Relaxed surfaces of Tl2GeTeO6 (R3)

Miller indices refer to the conventional cell with roughly a = 5.2 Å, c = 22.4 Å. A slab's termination, or an adsorbate's site, needn't be the most stable one. Unless it was free, the lattice is the bulk crystal's, which may come from another functional.

A (0001) slab (2 Ge, 12 O, 2 Te and 4 Tl atoms), relaxed in r2SCAN+rVV10 with the first 8 atoms held:
20
Lattice="5.1434 0 0 -2.5717 4.4543 0 0 0 27.0777" pbc="T T F"
O 1.969 0.024 10.947
O 4.138 1.693 10.947
O 1.608 2.738 10.947
Tl 0 0 12.519
Tl 0 2.97 14.558
O 3.576 0.208 16.127
O 0.964 1.253 16.127
O 3.175 2.993 16.127
Tl 0 0 7.242
O 3.176 0.016 8.809
O 0.998 1.696 8.809
O 3.541 2.742 8.809
Ge 2.572 1.485 9.875
Te 0 2.97 9.881
Ge 0 0 17.201
Te 2.572 1.485 17.193
O 1.574 0.211 18.266
O 4.174 1.258 18.266
O 1.967 2.986 18.266
Tl 0 2.97 19.833

A (0001) slab (3 Ge, 18 O, 3 Te and 6 Tl atoms), relaxed in r2SCAN+rVV10 with the first 10 atoms held:
30
Lattice="5.1434 0 0 -2.5717 4.4543 0 0 0 34.4361" pbc="T T F"
Tl 0 2.97 14.558
O 3.576 0.208 16.127
O 0.964 1.253 16.127
O 3.175 2.993 16.127
Ge 0 0 17.218
Te 2.572 1.485 17.216
O 1.567 0.208 18.306
O 4.18 1.253 18.306
O 1.969 2.994 18.306
Tl 0 2.97 19.878
Tl 0 0 7.366
O 3.175 0.018 8.934
O 1 1.696 8.934
O 3.541 2.741 8.934
Ge 2.572 1.485 10.004
Te 0 2.97 10.003
O 1.974 0.018 11.075
O 4.141 1.7 11.075
O 1.601 2.736 11.075
Tl 0 0 12.636
Tl 2.572 1.485 21.793
O 0.598 1.503 23.357
O -1.57 3.185 23.357
O 0.971 4.221 23.357
Te 0 0 24.428
Ge 0 2.97 24.429
O -0.603 1.503 25.499
O 1.572 3.181 25.499
O -0.969 4.225 25.499
Tl 2.572 1.485 27.066
